Relaxed structures from a DFT study of Hf on Mo's site in free-standing monolayer 2H-MoS2

They can include metastable forms and reference structures, such as a clean host or a free molecule. Learned potentials proposed many of the starting structures, and made any amorphous part.

A slab (HfMo35S72, charge -2), relaxed in HSE06:
108
Lattice="18.902 0 0 -9.451 16.3696 0 0 0 19" pbc="T T F"
S 0 1.919 7.912
S -1.582 4.58 7.949
S 1.582 4.58 7.95
S -1.571 10.006 7.95
S 1.572 10.006 7.95
S 4.715 9.999 7.95
S -6.276 12.71 7.949
S 0 12.727 7.95
S 3.138 12.724 7.949
S 6.276 12.71 7.949
S -7.788 15.41 7.912
S -4.694 15.45 7.949
S 4.694 15.45 7.948
S 7.789 15.41 7.912
S -1.566 15.453 7.95
S 1.566 15.453 7.95
S 3.151 1.819 7.965
S 6.304 1.816 7.955
S 9.451 1.817 7.953
S 12.598 1.816 7.954
S 15.751 1.819 7.964
S 7.876 4.547 7.954
S 11.027 4.547 7.954
S 4.725 4.551 7.955
S 14.177 4.552 7.955
S -3.149 7.287 7.95
S 0 7.29 7.95
S 3.149 7.286 7.95
S 6.299 7.276 7.954
S 9.451 7.276 7.954
S 12.603 7.277 7.954
S -4.715 9.999 7.95
S 7.872 10.002 7.955
S 11.03 10.002 7.955
S -3.138 12.725 7.95
S 9.451 12.732 7.964
Hf 0 0 9.5
Mo 4.73 2.731 9.5
Mo 7.878 2.727 9.5
Mo 11.024 2.727 9.5
Mo 14.172 2.731 9.5
Mo -1.594 2.779 9.5
Mo 1.594 2.779 9.5
Mo -3.152 5.479 9.5
Mo 0 5.482 9.5
Mo 3.153 5.478 9.5
Mo 6.301 5.459 9.5
Mo 9.451 5.457 9.5
Mo 12.601 5.459 9.5
Mo -4.721 8.188 9.5
Mo -1.574 8.195 9.5
Mo 1.574 8.195 9.5
Mo 4.721 8.187 9.5
Mo 7.874 8.184 9.5
Mo 11.028 8.184 9.5
Mo -6.283 10.9 9.5
Mo -3.141 10.909 9.5
Mo 0 10.913 9.5
Mo 3.141 10.909 9.5
Mo 6.283 10.9 9.5
Mo 9.451 10.908 9.5
Mo -7.841 13.599 9.5
Mo -4.703 13.629 9.5
Mo -1.567 13.635 9.5
Mo 1.567 13.635 9.5
Mo 4.704 13.629 9.499
Mo 7.841 13.599 9.5
Mo -6.246 16.36 9.5
Mo -3.13 16.361 9.5
Mo 0 16.364 9.5
Mo 3.13 16.36 9.499
Mo 6.247 16.361 9.499
S 3.151 1.819 11.036
S 6.305 1.816 11.046
S 9.452 1.817 11.046
S 12.598 1.816 11.045
S 15.751 1.819 11.035
S 7.876 4.547 11.046
S 11.027 4.547 11.046
S 4.725 4.551 11.046
S 14.177 4.551 11.045
S 6.299 7.276 11.046
S 9.451 7.276 11.046
S 12.603 7.276 11.046
S 4.715 9.999 11.05
S 7.872 10.002 11.045
S 11.03 10.002 11.045
S 3.138 12.725 11.05
S 9.451 12.731 11.036
S -1.565 15.453 11.05
S 1.566 15.453 11.049
S 0 1.919 11.088
S -1.582 4.579 11.051
S 1.582 4.579 11.051
S -3.149 7.287 11.05
S 0 7.29 11.05
S 3.149 7.287 11.05
S -4.715 9.999 11.05
S -1.571 10.006 11.05
S 1.572 10.006 11.05
S -6.276 12.71 11.051
S -3.137 12.725 11.05
S 0.001 12.727 11.05
S 6.276 12.71 11.051
S -7.789 15.41 11.088
S -4.693 15.45 11.051
S 4.694 15.45 11.05
S 7.788 15.41 11.088

A slab (HfMo35S72, charge +2, net moment 2 μB), relaxed in HSE06:
108
Lattice="18.902 0 0 -9.451 16.3696 0 0 0 19" pbc="T T F"
S 9.449 1.822 7.946
S -0.003 1.952 7.943
S -1.589 4.621 7.942
S 1.596 4.612 7.941
S 4.735 4.555 7.949
S 7.88 4.552 7.949
S -3.154 7.292 7.948
S 0.001 7.302 7.947
S 3.157 7.294 7.947
S 6.306 7.274 7.948
S 9.45 7.271 7.95
S 12.598 7.277 7.946
S -4.715 9.991 7.947
S -1.57 10.009 7.946
S 1.574 10.006 7.946
S 4.714 9.99 7.947
S 7.875 9.993 7.949
S -6.252 12.688 7.94
S -3.128 12.72 7.949
S -0.001 12.727 7.946
S 3.129 12.72 7.948
S 6.256 12.684 7.941
S -7.757 15.393 7.93
S -4.662 15.441 7.94
S 4.655 15.437 7.942
S 7.76 15.397 7.943
S -1.558 15.46 7.947
S 1.56 15.457 7.949
S 3.158 1.819 7.968
S 6.314 1.825 7.951
S 12.593 1.828 7.95
S 15.76 1.815 7.969
S 11.025 4.549 7.951
S 14.165 4.552 7.95
S 11.029 9.991 7.951
S 9.456 12.727 7.968
Mo 6.327 -0.001 9.5
Mo 9.453 0.004 9.501
Mo 12.573 0.007 9.5
Mo 4.738 2.735 9.5
Mo 7.884 2.734 9.5
Mo 11.018 2.728 9.5
Mo 14.179 2.728 9.5
Mo -1.589 2.842 9.5
Mo 1.59 2.826 9.5
Mo 0.006 5.491 9.5
Mo 3.168 5.485 9.5
Mo 6.304 5.459 9.5
Mo 9.453 5.457 9.5
Mo 12.599 5.466 9.5
Mo 15.733 5.479 9.5
Mo -1.576 8.201 9.5
Mo 1.577 8.196 9.5
Mo 4.73 8.183 9.5
Mo 7.876 8.182 9.5
Mo 11.026 8.176 9.5
Mo 14.175 8.183 9.5
Mo -6.285 10.893 9.5
Mo -3.142 10.904 9.501
Mo 0.002 10.913 9.5
Mo 3.142 10.908 9.5
Mo 6.286 10.886 9.5
Mo 9.452 10.9 9.5
Mo -7.799 13.568 9.5
Mo -4.696 13.625 9.5
Mo -1.562 13.64 9.501
Mo 1.562 13.635 9.501
Mo 4.699 13.621 9.5
Mo 7.8 13.581 9.5
Mo -6.198 16.341 9.5
Mo 6.196 16.327 9.5
Hf -9.428 16.358 9.5
S 3.158 1.819 11.032
S 15.76 1.815 11.031
S 11.025 4.549 11.05
S 9.456 12.727 11.032
S 6.314 1.825 11.05
S 9.449 1.822 11.055
S 12.593 1.828 11.051
S -0.003 1.952 11.057
S -1.589 4.621 11.059
S 1.596 4.611 11.059
S 4.735 4.555 11.052
S 7.88 4.552 11.051
S 14.165 4.552 11.05
S -3.154 7.292 11.052
S 0.001 7.302 11.053
S 3.157 7.294 11.054
S 6.306 7.274 11.052
S 9.45 7.271 11.051
S 12.598 7.277 11.055
S -4.715 9.991 11.054
S -1.57 10.009 11.055
S 1.574 10.006 11.054
S 4.714 9.99 11.054
S 7.875 9.993 11.052
S 11.029 9.991 11.05
S -6.252 12.689 11.061
S -3.128 12.72 11.052
S -0.001 12.727 11.055
S 3.129 12.72 11.053
S 6.256 12.684 11.06
S -7.757 15.393 11.07
S -4.662 15.442 11.061
S 4.656 15.437 11.059
S 7.76 15.398 11.057
S -1.558 15.46 11.054
S 1.56 15.457 11.052

A slab (HfMo35S72, charge +2), relaxed in rev-vdW-DF2:
108
Lattice="19.0201 0 0 -9.5101 16.4719 0 0 0 19" pbc="T T F"
S 3.158 1.826 7.949
S 6.349 1.838 7.93
S 9.513 1.831 7.926
S 12.666 1.833 7.929
S 15.85 1.84 7.942
S 0.007 1.954 7.933
S -1.605 4.636 7.93
S 1.6 4.648 7.923
S 4.766 4.577 7.93
S 7.926 4.576 7.928
S 11.093 4.58 7.928
S 14.257 4.577 7.932
S -3.175 7.34 7.924
S 0.001 7.345 7.925
S 3.173 7.337 7.925
S 6.344 7.323 7.926
S 9.512 7.315 7.927
S 12.674 7.318 7.926
S -4.741 10.051 7.923
S -1.584 10.068 7.925
S 1.582 10.072 7.924
S 4.745 10.053 7.925
S 7.919 10.054 7.928
S 11.096 10.057 7.93
S -6.303 12.767 7.933
S -3.147 12.8 7.924
S 0.003 12.805 7.924
S 3.146 12.798 7.923
S 6.304 12.773 7.937
S 9.516 12.799 7.939
S -7.813 15.504 7.929
S -4.686 15.532 7.924
S 4.7 15.54 7.935
S 7.82 15.5 7.929
S -1.57 15.552 7.926
S 1.571 15.555 7.927
Mo 6.369 0.007 9.499
Mo 9.508 0.001 9.5
Mo 12.651 0.004 9.501
Mo 4.751 2.741 9.499
Mo 7.935 2.746 9.499
Mo 14.258 2.741 9.501
Mo -1.607 2.825 9.502
Mo 11.089 2.751 9.5
Mo 1.598 2.852 9.501
Mo -3.189 5.521 9.5
Mo -0.001 5.525 9.5
Mo 3.191 5.514 9.499
Mo 6.344 5.499 9.498
Mo 9.508 5.489 9.499
Mo 12.677 5.494 9.499
Mo -1.585 8.246 9.499
Mo 4.755 8.233 9.499
Mo 7.929 8.229 9.499
Mo 11.094 8.231 9.499
Mo 14.262 8.233 9.499
Mo 1.586 8.252 9.499
Mo -6.321 10.949 9.499
Mo -3.162 10.977 9.498
Mo -0.002 10.979 9.499
Mo 3.164 10.976 9.499
Mo 6.326 10.952 9.5
Mo 9.505 10.972 9.5
Mo -7.881 13.673 9.501
Mo -4.723 13.706 9.499
Mo -1.57 13.72 9.499
Mo 1.575 13.723 9.5
Mo 4.718 13.705 9.502
Mo 7.884 13.684 9.502
Mo -6.245 16.429 9.501
Mo 6.274 16.449 9.502
Hf -9.506 16.469 9.503
S 3.16 1.827 11.052
S 6.35 1.838 11.069
S 9.512 1.831 11.073
S 12.665 1.833 11.073
S 15.85 1.841 11.062
S 0.008 1.955 11.071
S -1.605 4.638 11.071
S 1.601 4.649 11.077
S 4.767 4.578 11.068
S 7.926 4.577 11.069
S 11.092 4.581 11.071
S 14.257 4.578 11.069
S -3.175 7.341 11.074
S 0.001 7.346 11.073
S 3.173 7.338 11.072
S 6.344 7.322 11.072
S 9.512 7.314 11.071
S 12.674 7.319 11.072
S -4.74 10.051 11.074
S -1.584 10.068 11.072
S 1.582 10.072 11.073
S 4.744 10.052 11.074
S 7.919 10.052 11.071
S 11.096 10.057 11.068
S -6.302 12.766 11.066
S -3.146 12.8 11.074
S 0.002 12.804 11.074
S 3.145 12.797 11.077
S 6.303 12.772 11.065
S 9.517 12.798 11.063
S -7.811 15.503 11.074
S -4.685 15.532 11.076
S 4.699 15.54 11.069
S 7.82 15.499 11.076
S -1.57 15.552 11.072
S 1.569 15.554 11.074

A slab (HfMo80S162, charge +2), relaxed in r2SCAN+rVV10:
243
Lattice="28.5506 0 0 -14.2753 24.7256 0 0 0 19" pbc="T T F"
S 6.359 1.838 7.945
S 9.529 1.833 7.942
S 12.692 1.833 7.942
S 15.859 1.835 7.943
S 19.024 1.833 7.943
S 22.189 1.835 7.945
S 0.004 1.957 7.946
S -1.606 4.647 7.945
S 4.771 4.587 7.946
S 7.938 4.583 7.945
S 11.108 4.583 7.942
S 14.277 4.58 7.942
S 17.442 4.581 7.942
S 20.612 4.585 7.944
S 23.781 4.588 7.948
S 1.602 4.655 7.942
S 6.353 7.336 7.942
S 9.523 7.328 7.942
S 12.69 7.327 7.942
S 15.861 7.328 7.942
S 19.03 7.328 7.943
S 22.197 7.334 7.943
S -3.184 7.359 7.941
S 0 7.364 7.942
S 3.182 7.357 7.942
S -4.763 10.084 7.942
S -1.59 10.092 7.941
S 1.589 10.093 7.941
S 4.765 10.085 7.941
S 7.933 10.075 7.942
S 11.105 10.074 7.942
S 14.277 10.071 7.942
S 17.445 10.072 7.942
S 20.617 10.077 7.942
S -6.345 12.821 7.941
S -3.172 12.828 7.941
S 0.001 12.828 7.941
S 3.171 12.826 7.941
S 6.344 12.823 7.941
S 9.518 12.816 7.942
S 12.688 12.815 7.942
S 15.862 12.817 7.942
S 19.035 12.816 7.942
S -7.923 15.559 7.941
S -4.753 15.564 7.941
S -1.586 15.568 7.941
S 1.585 15.57 7.941
S 4.755 15.564 7.941
S 7.922 15.558 7.941
S 11.1 15.559 7.943
S 14.276 15.557 7.943
S 17.45 15.557 7.942
S -9.494 18.289 7.94
S -6.331 18.303 7.941
S -3.165 18.312 7.941
S 0.001 18.313 7.941
S 3.165 18.311 7.941
S 6.331 18.306 7.941
S 9.497 18.29 7.941
S 12.683 18.299 7.945
S 15.866 18.3 7.947
S -11.057 21.013 7.947
S -7.898 21.043 7.941
S 7.897 21.043 7.94
S -4.741 21.054 7.941
S -1.582 21.059 7.941
S 1.582 21.061 7.942
S 4.743 21.055 7.941
S 12.582 23.75 7.943
S -12.577 23.752 7.944
S -9.444 23.786 7.943
S -6.313 23.803 7.942
S -3.159 23.809 7.941
S 0.001 23.808 7.941
S 3.159 23.808 7.941
S 6.314 23.805 7.942
S 9.453 23.792 7.949
S 3.169 1.831 7.963
S 25.375 1.84 7.957
S 11.058 21.016 7.95
S 14.28 21.052 7.955
Hf 0.001 -0.002 9.502
Mo 6.386 0.003 9.5
Mo 9.535 0 9.499
Mo 12.698 0 9.499
Mo 15.856 0.002 9.499
Mo 19.013 -0.001 9.5
Mo 22.164 0.001 9.501
Mo 4.76 2.747 9.5
Mo 7.946 2.748 9.499
Mo 14.274 2.749 9.499
Mo 23.784 2.748 9.501
Mo -1.609 2.832 9.501
Mo 1.601 2.85 9.501
Mo 11.109 2.753 9.499
Mo 17.443 2.751 9.499
Mo 20.608 2.752 9.5
Mo -3.193 5.535 9.501
Mo -0.002 5.541 9.501
Mo 3.195 5.53 9.5
Mo 6.353 5.508 9.499
Mo 9.523 5.497 9.499
Mo 12.694 5.496 9.498
Mo 15.859 5.498 9.499
Mo 19.026 5.497 9.499
Mo 22.196 5.505 9.5
Mo 7.939 8.244 9.499
Mo 11.106 8.245 9.498
Mo 14.274 8.241 9.498
Mo 17.446 8.242 9.499
Mo 20.614 8.248 9.499
Mo -4.769 8.258 9.5
Mo -1.591 8.268 9.5
Mo 1.591 8.271 9.5
Mo 4.768 8.257 9.499
Mo -6.347 10.993 9.499
Mo -3.176 11.001 9.499
Mo -0.001 11.001 9.499
Mo 3.177 10.999 9.499
Mo 6.348 10.996 9.499
Mo 9.518 10.986 9.498
Mo 12.692 10.986 9.498
Mo 15.861 10.988 9.499
Mo 19.03 10.987 9.499
Mo -7.929 13.733 9.499
Mo -4.759 13.736 9.499
Mo -1.585 13.74 9.499
Mo 1.586 13.742 9.498
Mo 4.756 13.736 9.498
Mo 7.93 13.731 9.499
Mo 11.103 13.731 9.499
Mo 14.274 13.728 9.499
Mo 17.45 13.729 9.499
Mo -9.508 16.466 9.499
Mo -6.336 16.474 9.499
Mo -3.169 16.483 9.498
Mo -0.001 16.483 9.498
Mo 3.17 16.481 9.498
Mo 6.338 16.477 9.499
Mo 9.506 16.466 9.499
Mo 12.689 16.471 9.499
Mo 15.863 16.47 9.499
Mo -11.077 19.193 9.5
Mo -7.912 19.215 9.499
Mo -4.749 19.223 9.499
Mo -1.581 19.228 9.498
Mo 1.583 19.23 9.498
Mo 4.747 19.224 9.499
Mo 7.913 19.215 9.5
Mo 11.081 19.193 9.5
Mo 14.273 19.221 9.5
Mo -12.636 21.921 9.501
Mo 12.638 21.929 9.501
Mo -9.477 21.953 9.5
Mo -6.317 21.968 9.499
Mo -3.162 21.978 9.499
Mo -0.001 21.977 9.499
Mo 3.164 21.976 9.499
Mo 6.321 21.97 9.5
Mo 9.475 21.953 9.5
Mo -11.01 24.686 9.501
Mo 11.03 24.7 9.501
S 3.169 1.831 11.039
S 25.376 1.84 11.045
S 14.28 21.052 11.046
S 6.36 1.838 11.055
S 9.53 1.833 11.056
S 12.692 1.833 11.055
S 15.858 1.835 11.055
S 19.024 1.833 11.056
S 22.188 1.835 11.056
S 0.004 1.958 11.056
S -1.607 4.648 11.056
S 4.771 4.588 11.054
S 7.938 4.583 11.053
S 11.109 4.583 11.055
S 14.277 4.58 11.055
S 17.441 4.581 11.056
S 20.611 4.585 11.056
S 23.78 4.589 11.053
S 1.603 4.656 11.059
S 6.353 7.336 11.056
S 9.523 7.328 11.055
S 12.69 7.327 11.055
S 15.86 7.328 11.055
S 19.03 7.328 11.055
S 22.197 7.334 11.057
S -3.184 7.36 11.059
S 0 7.365 11.058
S 3.183 7.358 11.057
S -4.763 10.085 11.057
S -1.59 10.093 11.057
S 1.589 10.094 11.058
S 4.765 10.085 11.056
S 7.933 10.075 11.055
S 11.105 10.074 11.055
S 14.276 10.071 11.055
S 17.445 10.072 11.055
S 20.617 10.077 11.056
S -6.345 12.821 11.056
S -3.172 12.828 11.056
S 0.001 12.828 11.056
S 3.171 12.826 11.056
S 6.344 12.823 11.056
S 9.518 12.816 11.055
S 12.688 12.815 11.055
S 15.862 12.816 11.055
S 19.035 12.816 11.055
S -7.923 15.559 11.057
S -4.752 15.564 11.056
S -1.585 15.569 11.056
S 1.585 15.57 11.056
S 4.754 15.564 11.056
S 7.922 15.557 11.057
S 11.1 15.558 11.055
S 14.276 15.556 11.056
S 17.45 15.557 11.056
S -9.494 18.289 11.059
S -6.331 18.303 11.057
S -3.165 18.312 11.056
S 0.001 18.313 11.056
S 3.164 18.311 11.056
S 6.33 18.305 11.057
S 9.496 18.29 11.058
S 12.683 18.298 11.055
S 15.866 18.3 11.053
S -11.057 21.012 11.053
S -7.897 21.043 11.058
S 7.897 21.042 11.06
S 11.058 21.015 11.051
S -4.74 21.054 11.057
S -1.582 21.059 11.056
S 1.582 21.061 11.056
S 4.743 21.055 11.057
S 12.581 23.749 11.06
S -12.576 23.752 11.058
S -9.443 23.786 11.058
S -6.313 23.803 11.057
S -3.158 23.809 11.056
S 0.001 23.808 11.056
S 3.158 23.808 11.057
S 6.313 23.805 11.058
S 9.452 23.791 11.053

A slab (HfMo35S72, charge +1, net moment 1 μB), relaxed in rev-vdW-DF2:
108
Lattice="19.0201 0 0 -9.5101 16.4719 0 0 0 19" pbc="T T F"
S 6.346 1.836 7.935
S 9.511 1.834 7.928
S 12.671 1.833 7.93
S 15.845 1.835 7.941
S 0.007 1.952 7.932
S -1.6 4.629 7.937
S 1.6 4.637 7.933
S 4.763 4.582 7.934
S 7.927 4.576 7.932
S 11.091 4.578 7.929
S 14.259 4.583 7.931
S -3.174 7.337 7.927
S 0.002 7.346 7.928
S 3.175 7.335 7.93
S 6.341 7.319 7.931
S 9.511 7.317 7.93
S 12.678 7.318 7.928
S -4.742 10.054 7.926
S -1.58 10.066 7.927
S 1.581 10.068 7.927
S 4.745 10.054 7.928
S 7.924 10.055 7.931
S 11.094 10.057 7.932
S -6.293 12.766 7.929
S -3.149 12.8 7.927
S 0.001 12.807 7.926
S 3.149 12.797 7.924
S 6.296 12.768 7.929
S 9.516 12.813 7.946
S -7.817 15.496 7.933
S -4.691 15.54 7.929
S 4.702 15.544 7.933
S 7.824 15.493 7.93
S -1.568 15.552 7.926
S 1.568 15.553 7.924
S 3.171 1.826 7.95
Hf 0.002 0 9.503
Mo 6.373 0 9.502
Mo 9.51 0.001 9.499
Mo 12.647 0 9.498
Mo 4.755 2.749 9.504
Mo 7.931 2.746 9.501
Mo 11.092 2.749 9.498
Mo 14.26 2.748 9.499
Mo -1.604 2.81 9.503
Mo 1.598 2.828 9.505
Mo -3.186 5.52 9.501
Mo 0.001 5.53 9.504
Mo 3.187 5.514 9.504
Mo 6.346 5.494 9.503
Mo 9.51 5.491 9.5
Mo 12.675 5.492 9.499
Mo -4.756 8.236 9.499
Mo -1.585 8.245 9.501
Mo 1.587 8.248 9.502
Mo 4.756 8.235 9.502
Mo 7.925 8.229 9.501
Mo 11.097 8.23 9.5
Mo -6.324 10.953 9.5
Mo -3.16 10.974 9.499
Mo 0 10.981 9.499
Mo 3.161 10.974 9.499
Mo 6.329 10.954 9.5
Mo 9.507 10.979 9.5
Mo -7.858 13.666 9.502
Mo -4.724 13.709 9.501
Mo -1.573 13.721 9.499
Mo 1.577 13.722 9.498
Mo 4.722 13.706 9.498
Mo 7.861 13.676 9.501
Mo -6.253 16.443 9.504
Mo 6.276 16.456 9.5
S 3.172 1.825 11.059
S 6.349 1.835 11.07
S 9.513 1.833 11.07
S 12.67 1.832 11.067
S 15.842 1.834 11.061
S 0.005 1.951 11.074
S -1.602 4.63 11.067
S 1.599 4.637 11.075
S 4.765 4.582 11.073
S 7.929 4.576 11.071
S 11.092 4.577 11.07
S 14.257 4.582 11.068
S -3.175 7.338 11.074
S 0 7.347 11.076
S 3.175 7.337 11.075
S 6.343 7.32 11.073
S 9.512 7.318 11.07
S 12.678 7.317 11.07
S -4.742 10.054 11.073
S -1.581 10.068 11.072
S 1.58 10.07 11.073
S 4.745 10.056 11.073
S 7.924 10.055 11.07
S 11.094 10.057 11.067
S -6.292 12.765 11.073
S -3.148 12.799 11.073
S 0.002 12.807 11.071
S 3.148 12.798 11.073
S 6.294 12.768 11.07
S 9.515 12.811 11.057
S -7.817 15.494 11.073
S -4.69 15.538 11.075
S 4.7 15.544 11.063
S 7.823 15.492 11.073
S -1.566 15.551 11.073
S 1.569 15.552 11.072

A slab (HfMo80S162, charge +1, net moment 1 μB), relaxed in r2SCAN+rVV10:
243
Lattice="28.5506 0 0 -14.2753 24.7256 0 0 0 19" pbc="T T F"
S 6.362 1.838 7.948
S 9.53 1.835 7.946
S 12.694 1.834 7.947
S 15.857 1.834 7.947
S 19.022 1.835 7.946
S 22.188 1.837 7.947
S 0.003 1.952 7.937
S -1.604 4.644 7.946
S 1.604 4.647 7.942
S 4.773 4.591 7.946
S 7.942 4.585 7.948
S 11.109 4.583 7.947
S 14.276 4.582 7.947
S 17.442 4.582 7.947
S 20.609 4.585 7.947
S 23.779 4.592 7.947
S 6.354 7.336 7.946
S 9.524 7.33 7.947
S 12.691 7.327 7.947
S 15.859 7.327 7.947
S 19.028 7.33 7.947
S 22.197 7.335 7.946
S -3.184 7.357 7.944
S 0 7.364 7.944
S 3.184 7.356 7.945
S -4.764 10.086 7.946
S -1.589 10.092 7.946
S 1.589 10.092 7.946
S 4.765 10.086 7.946
S 7.935 10.075 7.948
S 11.105 10.072 7.947
S 14.276 10.071 7.947
S 17.446 10.072 7.947
S 20.616 10.076 7.947
S -6.344 12.821 7.947
S -3.173 12.827 7.947
S 0 12.829 7.947
S 3.173 12.826 7.947
S 6.344 12.821 7.947
S 9.517 12.816 7.948
S 12.69 12.813 7.947
S 15.861 12.814 7.947
S 19.034 12.816 7.947
S -7.923 15.557 7.947
S -4.753 15.565 7.947
S -1.584 15.569 7.948
S 1.584 15.569 7.948
S 4.754 15.565 7.947
S 7.923 15.556 7.946
S 11.099 15.556 7.947
S 14.276 15.556 7.948
S 17.451 15.555 7.946
S -9.496 18.289 7.945
S -6.33 18.303 7.946
S -3.166 18.311 7.948
S 0 18.313 7.948
S 3.165 18.311 7.947
S 6.33 18.304 7.946
S 9.497 18.29 7.946
S 12.685 18.297 7.946
S 15.864 18.297 7.948
S -11.05 21.011 7.941
S -7.899 21.044 7.946
S 7.898 21.043 7.944
S 11.053 21.013 7.944
S -4.741 21.056 7.946
S -1.581 21.059 7.947
S 1.581 21.06 7.947
S 4.741 21.056 7.946
S -12.58 23.747 7.937
S 12.586 23.747 7.938
S -9.446 23.79 7.941
S -6.311 23.805 7.945
S -3.159 23.809 7.947
S 0 23.809 7.947
S 3.159 23.808 7.946
S 6.312 23.805 7.944
S 9.451 23.793 7.947
S 3.18 1.83 7.961
S 25.37 1.837 7.958
S 14.281 21.056 7.962
Mo 6.385 -0.001 9.502
Mo 9.536 0.002 9.503
Mo 12.696 0.001 9.504
Mo 15.856 0.002 9.504
Mo 19.014 0.001 9.503
Mo 22.164 0 9.502
Mo -1.605 2.829 9.5
Mo 1.601 2.838 9.5
Mo 4.767 2.754 9.501
Mo 7.946 2.751 9.503
Mo 11.11 2.751 9.504
Mo 14.275 2.751 9.504
Mo 17.441 2.751 9.504
Mo 20.606 2.752 9.502
Mo 23.783 2.753 9.501
Mo -3.194 5.531 9.501
Mo 0.001 5.539 9.501
Mo 3.194 5.528 9.501
Mo 6.354 5.505 9.503
Mo 9.525 5.5 9.504
Mo 12.692 5.497 9.504
Mo 15.859 5.497 9.504
Mo 19.026 5.499 9.503
Mo 22.195 5.504 9.502
Mo 7.938 8.245 9.504
Mo 11.107 8.243 9.504
Mo 14.275 8.242 9.504
Mo 17.444 8.243 9.504
Mo 20.613 8.246 9.503
Mo -4.769 8.259 9.503
Mo -1.591 8.266 9.502
Mo 1.591 8.267 9.502
Mo 4.769 8.258 9.503
Mo -6.349 10.993 9.504
Mo -3.176 10.999 9.504
Mo 0 11.001 9.504
Mo 3.176 10.998 9.504
Mo 6.349 10.994 9.504
Mo 9.52 10.987 9.504
Mo 12.69 10.985 9.504
Mo 15.861 10.985 9.504
Mo 19.031 10.988 9.504
Mo -7.929 13.73 9.504
Mo -4.758 13.737 9.505
Mo -1.586 13.74 9.505
Mo 1.587 13.74 9.505
Mo 4.758 13.737 9.505
Mo 7.929 13.73 9.504
Mo 11.104 13.728 9.504
Mo 14.275 13.727 9.504
Mo 17.448 13.728 9.504
Mo -9.509 16.466 9.503
Mo -6.338 16.475 9.504
Mo -3.169 16.482 9.505
Mo 0 16.484 9.505
Mo 3.169 16.482 9.505
Mo 6.338 16.476 9.504
Mo 9.508 16.466 9.504
Mo 12.685 16.47 9.503
Mo 15.866 16.468 9.503
Mo -11.082 19.197 9.502
Mo -7.912 19.213 9.503
Mo -4.749 19.225 9.504
Mo -1.583 19.229 9.505
Mo 1.583 19.229 9.505
Mo 4.748 19.225 9.504
Mo 7.912 19.214 9.503
Mo 11.085 19.196 9.502
Mo 14.274 19.22 9.502
Mo -12.615 21.91 9.501
Mo 12.618 21.921 9.501
Mo -9.481 21.958 9.502
Mo -6.32 21.971 9.503
Mo -3.162 21.976 9.504
Mo 0 21.978 9.505
Mo 3.162 21.976 9.504
Mo 6.321 21.971 9.503
Mo 9.479 21.955 9.502
Hf -14.269 24.722 9.499
Mo -11.007 24.696 9.5
Mo 11.023 24.701 9.5
S 3.179 1.829 11.04
S 25.371 1.836 11.042
S 14.281 21.058 11.041
S 6.36 1.838 11.056
S 9.529 1.835 11.061
S 12.693 1.834 11.061
S 15.858 1.834 11.061
S 19.023 1.835 11.059
S 22.189 1.837 11.056
S 0.003 1.952 11.061
S -1.604 4.643 11.055
S 1.603 4.646 11.059
S 4.771 4.59 11.058
S 7.94 4.584 11.058
S 11.108 4.582 11.061
S 14.276 4.581 11.061
S 17.443 4.582 11.061
S 20.61 4.585 11.059
S 23.78 4.591 11.056
S 6.353 7.335 11.06
S 9.523 7.329 11.061
S 12.691 7.327 11.061
S 15.86 7.327 11.061
S 19.029 7.329 11.061
S 22.198 7.334 11.059
S -3.184 7.356 11.06
S 0 7.362 11.06
S 3.184 7.354 11.059
S -4.764 10.085 11.061
S -1.589 10.09 11.061
S 1.589 10.091 11.061
S 4.764 10.085 11.061
S 7.935 10.075 11.061
S 11.105 10.072 11.061
S 14.276 10.071 11.061
S 17.446 10.072 11.061
S 20.616 10.075 11.061
S -6.344 12.82 11.062
S -3.173 12.826 11.062
S 0 12.828 11.062
S 3.173 12.826 11.062
S 6.345 12.821 11.062
S 9.518 12.816 11.061
S 12.69 12.814 11.061
S 15.861 12.814 11.061
S 19.034 12.816 11.061
S -7.924 15.557 11.061
S -4.754 15.565 11.062
S -1.585 15.569 11.062
S 1.585 15.569 11.062
S 4.754 15.565 11.062
S 7.924 15.557 11.062
S 11.1 15.557 11.06
S 14.276 15.557 11.058
S 17.451 15.556 11.061
S -9.497 18.29 11.061
S -6.331 18.304 11.062
S -3.166 18.312 11.062
S 0 18.314 11.062
S 3.166 18.311 11.062
S 6.331 18.305 11.062
S 9.498 18.291 11.06
S 12.686 18.298 11.058
S 15.864 18.298 11.056
S -11.051 21.013 11.062
S -7.9 21.045 11.059
S 7.899 21.044 11.061
S 11.054 21.014 11.06
S -4.742 21.056 11.062
S -1.581 21.06 11.062
S 1.581 21.06 11.062
S 4.743 21.056 11.061
S -12.581 23.748 11.063
S 12.587 23.748 11.062
S -9.447 23.79 11.062
S -6.313 23.805 11.061
S -3.16 23.809 11.061
S 0 23.81 11.062
S 3.16 23.809 11.062
S 6.313 23.805 11.061
S 9.452 23.793 11.056
